Relaxed structures: K2O

In K2O, every O atom was replaced by S or Se. Each began in the structure of K2O, and the atoms and the lattice relaxed within its symmetry.

K2O (Pnma), relaxed in r2SCAN+D4 (our DFT code):
{"group": "Pnma", "cell": {"a": 6.798, "b": 4.276, "c": 8.08}, "sites": [["K", "4c", 0.0104, 0.25, 0.8369], ["K", "4c", 0.1425, 0.25, 0.4168], ["O", "4c", 0.2465, 0.25, 0.0981]]}

K2O (Pnma), relaxed in MS-B86bl (VASP):
{"group": "Pnma", "cell": {"a": 7.016, "b": 4.482, "c": 8.518}, "sites": [["K", "4c", 0.0032, 0.75, 0.1514], ["K", "4c", 0.1345, 0.25, 0.4091], ["O", "4c", 0.2433, 0.25, 0.0892]]}

K2O (Pnma), relaxed in LDA (CP2K):
{"group": "Pnma", "cell": {"a": 6.623, "b": 4.151, "c": 7.896}, "sites": [["K", "4c", 0.0124, 0.25, 0.8364], ["K", "4c", 0.1423, 0.25, 0.4173], ["O", "4c", 0.2461, 0.25, 0.0996]]}

K2S (Pnma), relaxed in r2SCAN (our DFT code):
{"group": "Pnma", "cell": {"a": 7.941, "b": 4.866, "c": 9.498}, "sites": [["K", "4c", 0.0225, 0.25, 0.8277], ["K", "4c", 0.1479, 0.25, 0.4253], ["S", "4c", 0.2493, 0.75, 0.6109]]}

K2S (Pnma), relaxed in r2SCAN+D4 (our DFT code):
{"group": "Pnma", "cell": {"a": 7.899, "b": 4.848, "c": 9.472}, "sites": [["K", "4c", 0.0232, 0.25, 0.8268], ["K", "4c", 0.1485, 0.25, 0.4255], ["S", "4c", 0.2496, 0.75, 0.6112]]}

K2Se (Pnma), relaxed in r2SCAN (our DFT code):
{"group": "Pnma", "cell": {"a": 8.229, "b": 5.036, "c": 9.866}, "sites": [["K", "4c", 0.0243, 0.25, 0.8268], ["K", "4c", 0.1484, 0.25, 0.4265], ["Se", "4c", 0.2492, 0.75, 0.6126]]}

K2Se (Pnma), relaxed in PBEsol (our DFT code):
{"group": "Pnma", "cell": {"a": 8.163, "b": 4.984, "c": 9.789}, "sites": [["K", "4c", 0.0243, 0.25, 0.8283], ["K", "4c", 0.1477, 0.25, 0.4271], ["Se", "4c", 0.2493, 0.75, 0.6135]]}

K2Se (Pnma), relaxed in r2SCAN+D4 (our DFT code):
{"group": "Pnma", "cell": {"a": 8.185, "b": 5.018, "c": 9.84}, "sites": [["K", "4c", 0.025, 0.25, 0.8259], ["K", "4c", 0.149, 0.25, 0.4267], ["Se", "4c", 0.2495, 0.75, 0.6129]]}

K2Se (Pnma), relaxed in MS-B86bl (VASP):
{"group": "Pnma", "cell": {"a": 8.505, "b": 5.177, "c": 10.074}, "sites": [["K", "4c", 0.0202, 0.25, 0.8318], ["K", "4c", 0.1457, 0.25, 0.4252], ["Se", "4c", 0.2486, 0.75, 0.6103]]}

K2Se (Pnma), relaxed in LDA (CP2K):
{"group": "Pnma", "cell": {"a": 7.966, "b": 4.877, "c": 9.635}, "sites": [["K", "4c", 0.0265, 0.25, 0.8261], ["K", "4c", 0.1491, 0.25, 0.4277], ["Se", "4c", 0.2499, 0.25, 0.1149]]}
